Relaxed surfaces of ZnFe2O4 (Fd-3m)

Miller indices refer to the conventional cell with roughly a = 8.4 Å. A slab's termination, or an adsorbate's site, needn't be the most stable one. Unless it was free, the lattice is the bulk crystal's, which may come from another functional.

A (100) slab with OH added as an adsorbate (Fe16HO33Zn8, net moment 1 μB), relaxed in r2SCAN+U with the first 15 atoms held:
58
Lattice="8.4432 0 0 0 8.4432 0 0 0 22.5994" pbc="T T F"
Zn 5.27 7.386 6.564
O 6.502 0.177 6.829
O 4.382 2.196 6.819
O 6.159 4.143 6.816
O 4.034 6.156 6.812
O 0.074 6.5 6.817
O 2.021 8.282 6.814
Fe 0.117 0.009 6.985
O 8.287 1.965 6.998
Fe 6.334 2.238 6.987
Fe 4.205 4.1 6.984
O 2.25 4.372 6.996
Fe 1.981 6.328 6.983
Zn 3.152 1.064 7.804
Zn 7.388 5.271 7.804
Fe 0.012 2.14 8.926
Fe 2.097 4.196 8.929
O 8.342 0.098 8.955
O 6.406 2.025 8.97
O 0.074 4.152 9.046
O 4.144 4.308 8.961
O 2.202 6.252 8.955
O 6.207 6.431 9.031
O 4.314 8.333 9.037
Fe 6.342 0.013 9.074
O 2.024 2.179 9.069
Fe 4.195 6.305 9.099
Zn 1.068 7.415 10.019
Zn 5.294 3.188 10.089
O 2.054 4.141 11.011
Fe 0 4.25 11.015
O 6.219 8.332 11.037
O 2.185 0.114 11.146
O 4.094 2.047 11.149
O 0.08 2.209 11.051
Fe 2.075 2.152 11.062
O 8.328 6.295 11.076
O 4.294 6.412 11.082
Fe 4.216 0.006 11.154
O 6.428 4.308 11.218
Fe 6.3 6.302 11.188
Zn 7.378 0.997 12.196
Zn 3.175 5.224 12.309
O 0.077 4.488 12.988
O 3.998 0.226 13.129
Fe 4.284 2.175 13.098
O 6.19 2.184 13.146
Fe 0.06 6.39 13.054
Fe 2.092 8.417 13.1
O 6.65 6.155 13.173
O 1.93 6.473 13.227
O 0.125 8.257 13.24
O 2.099 2.011 13.282
O 4.412 4.091 13.342
Fe 6.388 4.131 13.303
Zn 0.669 2.954 14.014
O 7.594 3.435 15.049
H 7.148 2.693 15.47

A (100) slab with OH added as an adsorbate (Fe16HO33Zn8, net moment 1 μB), relaxed in r2SCAN+U with the first 15 atoms held:
58
Lattice="8.4432 0 0 0 8.4432 0 0 0 22.5994" pbc="T T F"
Zn 5.27 7.386 6.564
O 6.502 0.177 6.829
O 4.382 2.196 6.819
O 6.159 4.143 6.816
O 4.034 6.156 6.812
O 0.074 6.5 6.817
O 2.021 8.282 6.814
Fe 0.117 0.009 6.985
O 8.287 1.965 6.998
Fe 6.334 2.238 6.987
Fe 4.205 4.1 6.984
O 2.25 4.372 6.996
Fe 1.981 6.328 6.983
Zn 3.152 1.064 7.804
Zn 7.388 5.271 7.804
Fe 0.01 2.144 8.926
Fe 2.095 4.201 8.93
O 8.345 0.097 8.956
O 6.406 2.021 8.969
O 4.142 4.307 8.96
O 2.201 6.254 8.955
O 6.205 6.433 9.025
O 4.315 8.335 9.038
Fe 6.35 0.005 9.078
O 2.025 2.182 9.062
O 0.075 4.155 9.051
Fe 4.198 6.302 9.094
Zn 1.061 7.407 10.027
Zn 5.296 3.188 10.084
O 0.084 2.209 11.044
Fe 2.077 2.152 11.047
O 2.057 4.143 11.017
Fe 0.003 4.254 11.027
O 6.218 8.331 11.046
Fe 4.211 0.009 11.128
O 2.185 0.117 11.139
O 4.092 2.045 11.138
O 8.319 6.302 11.102
O 4.289 6.416 11.074
O 6.429 4.3 11.215
Fe 6.285 6.295 11.219
Zn 7.383 1.009 12.191
Zn 3.18 5.24 12.316
O 0.065 4.44 12.996
O 3.984 0.241 13.12
Fe 4.271 2.176 13.092
O 6.154 2.171 13.142
Fe 0.046 6.405 13.064
Fe 2.091 8.412 13.103
O 6.583 6.121 13.188
O 1.982 6.516 13.236
O 2.14 1.994 13.29
O 4.404 4.065 13.327
Fe 6.409 4.131 13.304
O 0.169 8.338 13.253
Zn 0.67 2.913 14.005
O 7.586 3.371 15.045
H 7.135 2.625 15.454

A (100) slab with O added as an adsorbate (Fe16O33Zn8), relaxed in r2SCAN+U with the first 15 atoms held:
57
Lattice="8.4432 0 0 0 8.4432 0 0 0 22.5994" pbc="T T F"
Zn 5.27 7.386 6.564
O 6.502 0.177 6.829
O 4.382 2.196 6.819
O 6.159 4.143 6.816
O 4.034 6.156 6.812
O 0.074 6.5 6.817
O 2.021 8.282 6.814
Fe 0.117 0.009 6.985
O 8.287 1.965 6.998
Fe 6.334 2.238 6.987
Fe 4.205 4.1 6.984
O 2.25 4.372 6.996
Fe 1.981 6.328 6.983
Zn 3.152 1.064 7.804
Zn 7.388 5.271 7.804
Fe 0.032 2.132 8.924
Fe 2.081 4.211 8.934
Fe 6.337 0.012 9.04
O 8.351 0.088 8.966
O 6.428 2.022 8.962
O 4.128 4.317 8.953
O 2.187 6.257 8.958
O 6.218 6.436 9.025
O 4.316 8.327 9.009
O 2.032 2.19 9.072
O 0.061 4.147 9.071
Fe 4.19 6.311 9.098
Zn 5.288 3.192 10.024
Zn 1.066 7.407 10.069
O 2.015 4.169 11.025
O 6.217 8.341 11.004
O 4.18 2.019 11.117
Fe 2.149 2.144 11.066
O 0.091 2.217 11.088
Fe 0.013 4.222 11.052
O 6.425 4.326 11.141
O 4.291 6.412 11.065
O 2.187 0.102 11.186
Fe 6.318 6.343 11.178
O 8.37 6.255 11.185
Fe 4.192 8.422 11.168
Zn 7.192 1.139 12.096
Zn 3.11 5.288 12.341
O 4.083 0.205 13.132
O 2.294 2.094 13.079
Fe 4.309 2.177 13.09
Fe 6.229 4.241 13.114
O 6.553 6.171 13.134
Fe 0.05 6.278 13.144
O 8.329 4.255 13.24
Fe 2.16 8.435 13.203
O 8.397 8.385 13.189
O 6.263 2.296 13.309
O 4.331 4.113 13.276
O 1.93 6.509 13.333
Zn 0.555 2.57 13.708
O 0.542 0.648 14.349

A (100) slab with O added as an adsorbate (Fe16O33Zn8, net moment 2 μB), relaxed in r2SCAN+U with the first 15 atoms held:
57
Lattice="8.4432 0 0 0 8.4432 0 0 0 22.5994" pbc="T T F"
Zn 5.27 7.386 6.564
O 6.502 0.177 6.829
O 4.382 2.196 6.819
O 6.159 4.143 6.816
O 4.034 6.156 6.812
O 0.074 6.5 6.817
O 2.021 8.282 6.814
Fe 0.117 0.009 6.985
O 8.287 1.965 6.998
Fe 6.334 2.238 6.987
Fe 4.205 4.1 6.984
O 2.25 4.372 6.996
Fe 1.981 6.328 6.983
Zn 3.152 1.064 7.804
Zn 7.388 5.271 7.804
Fe 0.007 2.14 8.927
Fe 2.096 4.201 8.929
O 8.345 0.096 8.956
O 6.406 2.021 8.97
O 4.142 4.305 8.961
O 2.2 6.252 8.955
O 6.205 6.433 9.022
O 4.315 8.335 9.036
Fe 6.35 0.003 9.078
O 2.024 2.183 9.061
O 0.072 4.155 9.054
Fe 4.199 6.301 9.094
Zn 1.062 7.407 10.028
Zn 5.299 3.189 10.09
Fe 2.077 2.149 11.042
O 0.085 2.211 11.043
O 2.049 4.145 11.016
Fe 0.003 4.261 11.019
O 6.22 8.33 11.044
Fe 4.214 0.012 11.124
O 2.187 0.117 11.137
O 4.087 2.047 11.136
O 8.323 6.299 11.105
O 4.288 6.416 11.072
O 6.438 4.3 11.217
Fe 6.283 6.292 11.224
Zn 7.376 1.017 12.197
Zn 3.176 5.243 12.315
O 0.091 4.43 12.959
O 3.988 0.245 13.113
Fe 4.268 2.173 13.099
O 6.134 2.173 13.127
Fe 0.042 6.423 13.07
Fe 2.094 8.406 13.103
O 6.581 6.12 13.182
O 1.986 6.517 13.238
O 0.175 8.356 13.245
O 2.154 1.991 13.298
O 4.39 4.059 13.316
Fe 6.392 4.135 13.328
Zn 0.698 2.903 14.011
O 7.637 3.626 14.843

A (100) slab with O added as an adsorbate (Fe16O33Zn8, net moment 2 μB), relaxed in r2SCAN+U with the first 15 atoms held:
57
Lattice="8.4432 0 0 0 8.4432 0 0 0 22.5994" pbc="T T F"
Zn 5.27 7.386 6.564
O 6.502 0.177 6.829
O 4.382 2.196 6.819
O 6.159 4.143 6.816
O 4.034 6.156 6.812
O 0.074 6.5 6.817
O 2.021 8.282 6.814
Fe 0.117 0.009 6.985
O 8.287 1.965 6.998
Fe 6.334 2.238 6.987
Fe 4.205 4.1 6.984
O 2.25 4.372 6.996
Fe 1.981 6.328 6.983
Zn 3.152 1.064 7.804
Zn 7.388 5.271 7.804
Fe 0.011 2.142 8.927
Fe 2.097 4.195 8.928
O 8.34 0.1 8.955
O 6.406 2.027 8.971
O 0.072 4.15 9.05
O 4.146 4.306 8.961
O 2.203 6.251 8.953
O 6.208 6.431 9.03
O 4.314 8.333 9.035
Fe 6.341 0.014 9.068
O 2.021 2.176 9.069
Fe 4.196 6.303 9.1
Zn 1.071 7.417 10.013
Zn 5.297 3.191 10.095
O 2.056 4.139 10.999
Fe 0.003 4.256 11.022
O 6.216 8.329 11.031
O 2.187 0.114 11.139
O 0.076 2.212 11.069
Fe 2.077 2.152 11.063
O 8.331 6.296 11.065
O 4.296 6.411 11.081
Fe 4.214 0.004 11.152
O 4.099 2.048 11.158
O 6.434 4.305 11.229
Fe 6.305 6.299 11.183
Zn 7.374 0.973 12.189
Zn 3.164 5.217 12.304
O 0.132 4.524 12.991
Fe 0.076 6.391 13.048
O 4 0.23 13.125
Fe 4.269 2.171 13.112
O 6.172 2.154 13.15
Fe 2.092 8.418 13.095
O 6.665 6.165 13.166
O 1.935 6.478 13.218
O 0.124 8.25 13.228
O 2.08 2.009 13.266
O 4.396 4.083 13.327
Fe 6.363 4.163 13.317
Zn 0.552 2.849 13.934
O 7.336 3.179 14.774

A (100) slab with O2H added as an adsorbate (Fe16HO34Zn8, net moment 3 μB), relaxed in r2SCAN+U with the first 15 atoms held:
59
Lattice="8.4432 0 0 0 8.4432 0 0 0 22.5994" pbc="T T F"
Zn 5.27 7.386 6.564
O 6.502 0.177 6.829
O 4.382 2.196 6.819
O 6.159 4.143 6.816
O 4.034 6.156 6.812
O 0.074 6.5 6.817
O 2.021 8.282 6.814
Fe 0.117 0.009 6.985
O 8.287 1.965 6.998
Fe 6.334 2.238 6.987
Fe 4.205 4.1 6.984
O 2.25 4.372 6.996
Fe 1.981 6.328 6.983
Zn 3.152 1.064 7.804
Zn 7.388 5.271 7.804
Fe 0.022 2.136 8.925
Fe 2.093 4.199 8.933
O 8.347 0.093 8.958
O 6.414 2.03 8.97
O 4.137 4.313 8.961
O 2.193 6.249 8.955
O 6.209 6.433 9.021
O 4.323 8.336 9.02
Fe 6.344 0.016 9.068
O 2.035 2.189 9.073
O 0.067 4.154 9.055
Fe 4.19 6.314 9.085
Zn 1.061 7.402 10.035
Zn 5.283 3.185 10.075
O 0.102 2.21 11.029
O 2.028 4.147 11.05
Fe 0 4.248 11.022
O 6.232 8.339 11.039
O 2.195 0.101 11.147
O 4.115 2.038 11.139
Fe 2.103 2.143 11.074
O 8.329 6.283 11.121
O 4.283 6.424 11.053
Fe 4.22 0.006 11.157
O 6.397 4.318 11.22
Fe 6.283 6.31 11.173
Zn 7.399 1.02 12.165
Zn 3.196 5.255 12.315
O 8.291 4.331 13.042
O 4.055 0.23 13.117
Fe 4.344 2.169 13.096
O 6.289 2.305 13.127
O 6.526 6.076 13.133
Fe 0.026 6.457 13.077
Fe 2.117 8.367 13.107
Fe 6.382 4.192 13.194
O 2.167 2.004 13.256
O 4.47 4.082 13.251
O 1.953 6.437 13.268
O 0.144 8.38 13.282
Zn 0.612 2.81 13.829
O 6.607 4.124 15.026
O 7.654 3.13 15.365
H 8.004 3.551 16.161

A (100) slab with O2H added as an adsorbate (Fe16HO34Zn8, net moment 1 μB), relaxed in r2SCAN+U with the first 15 atoms held:
59
Lattice="8.4432 0 0 0 8.4432 0 0 0 22.5994" pbc="T T F"
Zn 5.27 7.386 6.564
O 6.502 0.177 6.829
O 4.382 2.196 6.819
O 6.159 4.143 6.816
O 4.034 6.156 6.812
O 0.074 6.5 6.817
O 2.021 8.282 6.814
Fe 0.117 0.009 6.985
O 8.287 1.965 6.998
Fe 6.334 2.238 6.987
Fe 4.205 4.1 6.984
O 2.25 4.372 6.996
Fe 1.981 6.328 6.983
Zn 3.152 1.064 7.804
Zn 7.388 5.271 7.804
Fe 0.002 2.138 8.93
Fe 2.079 4.216 8.932
O 8.358 0.097 8.962
O 6.414 2.035 8.966
O 2.026 2.187 9.04
O 4.121 4.308 8.962
O 2.185 6.25 8.961
O 6.209 6.45 8.995
O 4.319 8.341 9.019
Fe 6.353 0.024 9.074
O 0.071 4.146 9.066
Fe 4.193 6.312 9.074
Zn 5.29 3.197 10.082
Zn 1.038 7.385 10.071
Fe 2.122 2.098 10.969
Fe 8.382 4.246 11.043
O 4.283 6.42 11.037
O 6.248 8.373 11.032
O 4.122 2.024 11.135
O 0.117 2.195 11.093
O 2.019 4.097 11.077
Fe 4.247 8.433 11.133
O 2.203 0.095 11.152
O 6.408 4.321 11.181
Fe 6.323 6.31 11.151
O 8.345 6.264 11.168
Zn 7.373 1.047 12.279
Zn 3.17 5.271 12.259
O 4.069 0.208 13.101
Fe 4.328 2.127 13.11
O 8.345 4.377 13.092
O 6.463 6.235 13.071
Fe 2.114 8.334 13.116
Fe 8.409 6.423 13.224
O 6.177 2.257 13.276
O 4.291 4.013 13.278
O 1.964 6.456 13.268
O 0.184 8.358 13.294
O 2.342 1.91 13.382
Fe 6.258 4.288 13.396
Zn 1.121 3.186 13.545
O 6.798 4.634 15.245
O 7.74 5.742 15.313
H 7.149 6.448 15.616

A (100) slab with O2H added as an adsorbate (Fe16HO34Zn8, net moment 1 μB), relaxed in r2SCAN+U with the first 15 atoms held:
59
Lattice="8.4432 0 0 0 8.4432 0 0 0 22.5994" pbc="T T F"
Zn 5.27 7.386 6.564
O 6.502 0.177 6.829
O 4.382 2.196 6.819
O 6.159 4.143 6.816
O 4.034 6.156 6.812
O 0.074 6.5 6.817
O 2.021 8.282 6.814
Fe 0.117 0.009 6.985
O 8.287 1.965 6.998
Fe 6.334 2.238 6.987
Fe 4.205 4.1 6.984
O 2.25 4.372 6.996
Fe 1.981 6.328 6.983
Zn 3.152 1.064 7.804
Zn 7.388 5.271 7.804
Fe 0.002 2.137 8.931
Fe 2.079 4.213 8.932
O 8.352 0.097 8.961
O 6.411 2.035 8.968
O 2.025 2.184 9.042
O 4.122 4.306 8.961
O 2.183 6.25 8.961
O 6.209 6.447 9.001
O 4.319 8.338 9.018
Fe 6.347 0.026 9.077
O 0.068 4.145 9.063
Fe 4.189 6.311 9.074
Zn 5.282 3.193 10.086
Zn 1.035 7.387 10.066
Fe 2.121 2.098 10.974
Fe 8.391 4.245 11.041
O 4.284 6.412 11.036
O 6.244 8.369 11.039
O 4.119 2.017 11.145
O 0.115 2.194 11.088
O 2.019 4.097 11.067
Fe 6.32 6.31 11.14
Fe 4.24 8.424 11.147
O 2.195 0.095 11.151
O 6.407 4.317 11.183
O 8.34 6.263 11.159
Zn 7.371 1.054 12.279
Zn 3.162 5.27 12.269
O 4.056 0.173 13.106
Fe 4.324 2.121 13.117
O 8.352 4.379 13.082
O 6.473 6.203 13.076
Fe 2.108 8.338 13.118
Fe 8.413 6.416 13.211
O 6.205 2.281 13.283
O 4.294 4.037 13.27
O 1.942 6.452 13.268
O 0.163 8.342 13.29
O 2.312 1.897 13.4
Fe 6.247 4.27 13.357
Zn 1.073 3.148 13.559
O 6.803 4.598 15.217
O 7.699 5.726 15.313
H 7.08 6.432 15.558

A (100) slab with O2H added as an adsorbate (Fe16HO34Zn8, net moment 1 μB), relaxed in r2SCAN+U with the first 15 atoms held:
59
Lattice="8.4432 0 0 0 8.4432 0 0 0 22.5994" pbc="T T F"
Zn 5.27 7.386 6.564
O 6.502 0.177 6.829
O 4.382 2.196 6.819
O 6.159 4.143 6.816
O 4.034 6.156 6.812
O 0.074 6.5 6.817
O 2.021 8.282 6.814
Fe 0.117 0.009 6.985
O 8.287 1.965 6.998
Fe 6.334 2.238 6.987
Fe 4.205 4.1 6.984
O 2.25 4.372 6.996
Fe 1.981 6.328 6.983
Zn 3.152 1.064 7.804
Zn 7.388 5.271 7.804
Fe 0.011 2.142 8.927
Fe 2.083 4.206 8.934
O 8.35 0.096 8.957
O 6.411 2.026 8.968
O 4.132 4.307 8.96
O 2.196 6.252 8.955
O 6.208 6.441 9.013
O 4.319 8.336 9.025
Fe 6.353 0.014 9.072
O 2.027 2.184 9.06
O 0.067 4.15 9.062
Fe 4.197 6.302 9.084
Zn 1.055 7.398 10.035
Zn 5.3 3.198 10.082
Fe 2.1 2.139 11.031
O 2.027 4.131 11.033
Fe 8.406 4.231 11.05
O 6.232 8.345 11.037
Fe 4.227 0.004 11.114
O 2.198 0.106 11.131
O 4.112 2.036 11.131
O 0.097 2.201 11.061
O 8.336 6.281 11.122
O 4.285 6.417 11.058
O 6.414 4.325 11.197
Fe 6.292 6.301 11.19
Zn 7.375 1.024 12.218
Zn 3.159 5.244 12.282
O 4.022 0.221 13.105
Fe 4.32 2.154 13.091
O 8.41 4.403 13.068
Fe 0.021 6.42 13.08
Fe 2.118 8.378 13.091
O 6.198 2.233 13.176
O 6.552 6.194 13.153
O 1.968 6.489 13.246
O 2.22 1.953 13.281
O 4.334 4.051 13.297
O 0.192 8.351 13.25
Fe 6.306 4.229 13.374
Zn 0.792 2.956 13.868
O 6.885 4.042 15.271
O 7.886 2.974 15.403
H 8.189 3.134 16.305
